Relaxed structures from a DFT study of atomic H adsorbed on chlorinated rutile TiO2(110), with 2.6 terminal Cl and 2.6 bridging Cl per nm²

They can include metastable forms and reference structures, such as a clean host or a free molecule. Learned potentials proposed many of the starting structures, and made any amorphous part.

A slab (Cl6H13O75Ti36, net moment 1 μB), relaxed in r2SCAN+rVV10 with the first 54 atoms held:
130
Lattice="10.9719 0 0 3.3121 10.4601 0 0 0 28" pbc="T T F"
H 0.694 0.504 5
H 3.074 2.247 5
H 5.455 3.991 5
H 7.835 5.734 5
H 10.216 7.477 5
H 12.597 9.221 5
H 6.2 1.511 5.433
O 2.484 1.582 5.391
O 4.865 3.325 5.391
H 8.581 3.255 5.433
H 10.962 4.998 5.433
O 7.245 5.068 5.391
H 2.371 6.741 5.433
O 9.626 6.812 5.391
H 4.751 8.485 5.433
O 12.007 8.555 5.391
H 7.132 10.228 5.433
O 3.415 10.299 5.391
O 6.676 0.872 6.001
O 9.057 2.615 6.001
O 11.438 4.358 6.001
O 2.846 6.102 6.001
O 5.227 7.845 6.001
O 7.608 9.588 6.001
Ti 0 0 7.27
Ti 5.486 0 7.27
O 9.032 0.152 7.27
O 4.321 1.591 7.27
Ti 2.381 1.743 7.27
Ti 7.867 1.743 7.27
O 11.413 1.895 7.27
O 6.701 3.335 7.27
Ti 4.761 3.487 7.27
Ti 10.247 3.487 7.27
O 2.821 3.639 7.27
O 9.082 5.078 7.27
Ti 1.656 5.23 7.27
Ti 7.142 5.23 7.27
O 5.202 5.382 7.27
O 11.463 6.821 7.27
Ti 4.037 6.973 7.27
Ti 9.523 6.973 7.27
O 7.583 7.125 7.27
O 2.871 8.565 7.27
Ti 6.417 8.717 7.27
Ti 11.903 8.717 7.27
O 9.963 8.869 7.27
O 5.252 10.308 7.27
O 6.676 0.872 8.538
O 9.057 2.615 8.538
O 11.438 4.358 8.538
O 2.846 6.102 8.538
O 5.227 7.845 8.538
O 7.608 9.588 8.538
O 0.035 0.009 9.283
O 2.417 1.748 9.322
O 4.757 3.456 9.315
O 7.162 5.22 9.297
O 9.54 6.969 9.303
O 11.902 8.701 9.289
Ti 5.913 4.323 10.435
Ti 13.11 9.58 10.355
O 8.629 0.712 10.537
Ti 1.294 0.928 10.504
Ti 6.691 0.86 10.52
O 11.001 2.455 10.55
Ti 9.066 2.613 10.511
Ti 11.46 4.342 10.528
O 4.798 5.949 10.536
Ti 2.845 6.103 10.508
Ti 8.37 6.109 10.508
O 11.892 6.248 10.535
O 7.173 7.685 10.542
Ti 5.241 7.837 10.533
O 3.299 7.997 10.523
Ti 7.615 9.589 10.508
O 5.682 9.728 10.547
O 4.761 1.011 10.58
O 7.136 2.753 10.553
O 2.417 4.209 10.559
O 9.507 4.492 10.55
Ti 10.659 7.786 10.596
O 9.563 9.437 10.551
Ti 3.597 2.618 10.73
O 7.167 5.213 11.793
O 9.536 6.962 11.829
O 11.932 8.723 11.807
O 14.271 10.434 11.792
O 2.383 1.721 11.86
O 4.8 3.499 11.857
O 11.456 4.369 12.513
O 2.841 6.137 12.511
O 7.61 9.572 12.519
O 6.715 0.875 12.595
O 9.062 2.592 12.587
O 5.213 7.845 12.558
Ti 7.155 5.226 13.56
Ti 11.897 8.723 13.588
Ti 3.322 10.45 13.555
Ti 7.88 1.748 13.704
Ti 4.005 6.954 13.663
O 11.399 1.86 13.822
O 2.842 3.614 13.849
Ti 10.361 3.558 13.831
O 5.248 5.408 13.769
Ti 6.491 8.763 13.842
O 5.214 10.28 13.838
O 9.056 0.126 13.908
O 4.336 1.609 13.878
O 6.74 3.354 13.869
Ti 4.772 3.501 13.944
O 9.079 5.081 13.852
Ti 12.587 5.203 13.901
O 11.495 6.863 13.899
O 7.584 7.089 13.856
O 2.854 8.571 13.894
O 9.996 8.861 13.851
Ti 8.704 10.403 13.863
Ti 2.365 1.733 14.04
Ti 9.523 6.968 14.069
O 11.48 4.365 15.019
O 7.593 9.575 15.011
O 2.896 6.045 15.091
Cl 5.22 7.799 15.648
Cl 6.667 0.802 15.662
Cl 9.123 2.654 15.657
H 3.363 5.522 15.771
Cl 2.245 1.634 16.247
Cl 4.821 3.792 16.209
Cl 9.505 6.974 16.281

A slab (Cl6H13O75Ti36, net moment 1 μB), relaxed in r2SCAN+rVV10 with the first 54 atoms held:
130
Lattice="10.9719 0 0 3.3121 10.4601 0 0 0 28" pbc="T T F"
H 0.694 0.504 5
H 3.074 2.247 5
H 5.455 3.991 5
H 7.835 5.734 5
H 10.216 7.477 5
H 12.597 9.221 5
H 6.2 1.511 5.433
O 2.484 1.582 5.391
O 4.865 3.325 5.391
H 8.581 3.255 5.433
H 10.962 4.998 5.433
O 7.245 5.068 5.391
H 2.371 6.741 5.433
O 9.626 6.812 5.391
H 4.751 8.485 5.433
O 12.007 8.555 5.391
H 7.132 10.228 5.433
O 3.415 10.299 5.391
O 6.676 0.872 6.001
O 9.057 2.615 6.001
O 11.438 4.358 6.001
O 2.846 6.102 6.001
O 5.227 7.845 6.001
O 7.608 9.588 6.001
Ti 0 0 7.27
Ti 5.486 0 7.27
O 9.032 0.152 7.27
O 4.321 1.591 7.27
Ti 2.381 1.743 7.27
Ti 7.867 1.743 7.27
O 11.413 1.895 7.27
O 6.701 3.335 7.27
Ti 4.761 3.487 7.27
Ti 10.247 3.487 7.27
O 2.821 3.639 7.27
O 9.082 5.078 7.27
Ti 1.656 5.23 7.27
Ti 7.142 5.23 7.27
O 5.202 5.382 7.27
O 11.463 6.821 7.27
Ti 4.037 6.973 7.27
Ti 9.523 6.973 7.27
O 7.583 7.125 7.27
O 2.871 8.565 7.27
Ti 6.417 8.717 7.27
Ti 11.903 8.717 7.27
O 9.963 8.869 7.27
O 5.252 10.308 7.27
O 6.676 0.872 8.538
O 9.057 2.615 8.538
O 11.438 4.358 8.538
O 2.846 6.102 8.538
O 5.227 7.845 8.538
O 7.608 9.588 8.538
O 0.036 0.005 9.283
O 2.419 1.744 9.32
O 4.761 3.453 9.315
O 7.161 5.219 9.296
O 9.54 6.969 9.3
O 11.906 8.702 9.288
Ti 5.914 4.311 10.45
Ti 13.108 9.577 10.359
O 8.626 0.71 10.539
Ti 1.297 0.924 10.493
Ti 6.698 0.856 10.48
O 11.002 2.453 10.546
Ti 9.072 2.616 10.507
O 4.802 5.952 10.533
Ti 2.846 6.099 10.544
Ti 8.367 6.104 10.499
O 11.894 6.248 10.537
O 7.175 7.686 10.541
Ti 5.235 7.824 10.534
O 3.301 7.996 10.534
O 9.565 9.437 10.549
Ti 7.615 9.586 10.466
O 4.763 1.005 10.592
O 7.137 2.75 10.556
O 2.418 4.204 10.555
Ti 11.466 4.34 10.56
O 9.504 4.49 10.552
Ti 10.658 7.777 10.6
O 5.687 9.73 10.554
Ti 3.612 2.627 10.738
O 7.165 5.217 11.795
O 9.536 6.96 11.824
O 11.929 8.723 11.808
O 14.265 10.443 11.79
O 2.382 1.725 11.865
O 4.8 3.507 11.853
O 11.461 4.369 12.51
O 2.85 6.109 12.511
O 7.63 9.551 12.535
O 6.715 0.873 12.614
O 9.066 2.586 12.588
O 5.223 7.838 12.56
Ti 7.169 5.228 13.561
Ti 11.885 8.733 13.589
Ti 3.327 10.446 13.551
Ti 7.918 1.776 13.726
Ti 6.418 8.688 13.693
Ti 5.432 0.014 13.757
O 4.353 1.594 13.849
O 11.414 1.857 13.845
Ti 10.395 3.594 13.837
O 5.263 5.398 13.819
Ti 3.915 6.896 13.825
O 7.586 7.101 13.842
O 9.979 8.864 13.84
O 5.224 10.268 13.784
O 9.054 0.131 13.907
O 6.749 3.351 13.866
O 2.851 3.592 13.882
O 9.079 5.084 13.86
O 11.478 6.876 13.907
O 2.85 8.584 13.898
Ti 2.367 1.735 13.981
Ti 4.786 3.534 14.037
Ti 1.679 5.236 13.973
Ti 9.538 6.98 14.073
O 11.468 4.364 15.039
O 2.876 6.08 15.038
O 7.567 9.594 15.053
Cl 5.265 7.855 15.647
Cl 6.641 0.752 15.652
Cl 9.106 2.639 15.66
H 7.219 10.038 15.842
Cl 2.334 1.481 16.227
Cl 4.881 3.664 16.246
Cl 9.479 6.993 16.287

A slab (Cl6H13O75Ti36, net moment 1 μB), relaxed in r2SCAN+rVV10 with the first 54 atoms held:
130
Lattice="10.9719 0 0 3.3121 10.4601 0 0 0 28" pbc="T T F"
H 0.694 0.504 5
H 3.074 2.247 5
H 5.455 3.991 5
H 7.835 5.734 5
H 10.216 7.477 5
H 12.597 9.221 5
H 6.2 1.511 5.433
O 2.484 1.582 5.391
O 4.865 3.325 5.391
H 8.581 3.255 5.433
H 10.962 4.998 5.433
O 7.245 5.068 5.391
H 2.371 6.741 5.433
O 9.626 6.812 5.391
H 4.751 8.485 5.433
O 12.007 8.555 5.391
H 7.132 10.228 5.433
O 3.415 10.299 5.391
O 6.676 0.872 6.001
O 9.057 2.615 6.001
O 11.438 4.358 6.001
O 2.846 6.102 6.001
O 5.227 7.845 6.001
O 7.608 9.588 6.001
Ti 0 0 7.27
Ti 5.486 0 7.27
O 9.032 0.152 7.27
O 4.321 1.591 7.27
Ti 2.381 1.743 7.27
Ti 7.867 1.743 7.27
O 11.413 1.895 7.27
O 6.701 3.335 7.27
Ti 4.761 3.487 7.27
Ti 10.247 3.487 7.27
O 2.821 3.639 7.27
O 9.082 5.078 7.27
Ti 1.656 5.23 7.27
Ti 7.142 5.23 7.27
O 5.202 5.382 7.27
O 11.463 6.821 7.27
Ti 4.037 6.973 7.27
Ti 9.523 6.973 7.27
O 7.583 7.125 7.27
O 2.871 8.565 7.27
Ti 6.417 8.717 7.27
Ti 11.903 8.717 7.27
O 9.963 8.869 7.27
O 5.252 10.308 7.27
O 6.676 0.872 8.538
O 9.057 2.615 8.538
O 11.438 4.358 8.538
O 2.846 6.102 8.538
O 5.227 7.845 8.538
O 7.608 9.588 8.538
O 0.035 0.008 9.288
O 2.413 1.743 9.324
O 4.761 3.457 9.309
O 7.167 5.222 9.293
O 9.541 6.968 9.306
O 11.9 8.698 9.289
Ti 5.959 4.347 10.401
Ti 13.103 9.575 10.366
O 8.629 0.71 10.534
Ti 1.259 0.9 10.521
Ti 9.071 2.613 10.528
O 2.421 4.2 10.546
O 4.802 5.94 10.54
Ti 2.856 6.097 10.542
Ti 8.391 6.132 10.547
O 11.894 6.248 10.54
O 7.177 7.687 10.544
O 3.296 7.995 10.536
Ti 7.609 9.578 10.513
O 5.682 9.735 10.549
Ti 6.686 0.857 10.55
O 4.76 1.017 10.577
O 11 2.449 10.555
Ti 3.572 2.601 10.612
O 7.131 2.757 10.551
Ti 11.457 4.353 10.578
O 9.501 4.489 10.558
Ti 5.231 7.831 10.635
Ti 10.673 7.791 10.581
O 9.565 9.439 10.558
O 7.149 5.21 11.802
O 9.535 6.962 11.833
O 11.935 8.726 11.811
O 14.274 10.437 11.802
O 2.389 1.728 11.867
O 4.793 3.494 11.86
O 11.456 4.367 12.512
O 2.859 6.108 12.512
O 7.603 9.569 12.517
O 6.72 0.882 12.595
O 9.055 2.589 12.588
O 5.223 7.838 12.559
Ti 7.165 5.234 13.576
Ti 11.893 8.727 13.591
Ti 3.322 10.44 13.575
Ti 7.892 1.748 13.706
Ti 4.787 3.484 13.715
O 11.41 1.859 13.84
Ti 3.94 6.891 13.825
Ti 6.467 8.741 13.812
O 5.212 10.282 13.843
O 9.055 0.13 13.914
O 4.341 1.603 13.865
Ti 2.367 1.749 13.9
O 6.732 3.351 13.896
O 2.857 3.604 13.863
Ti 10.391 3.591 13.855
O 9.076 5.083 13.865
O 5.259 5.379 13.852
O 11.476 6.874 13.902
O 7.58 7.085 13.859
O 2.852 8.585 13.907
O 9.992 8.863 13.85
Ti 8.692 10.385 13.887
Ti 1.681 5.252 13.969
Ti 9.534 6.972 14.083
O 11.475 4.368 15.038
O 2.871 6.088 15.033
O 7.584 9.564 15.003
Cl 6.665 0.784 15.672
Cl 9.12 2.645 15.661
Cl 5.241 7.832 15.678
Cl 2.315 1.642 16.246
Cl 4.777 3.664 16.34
Cl 9.492 6.987 16.293
H 3.721 2.79 16.436
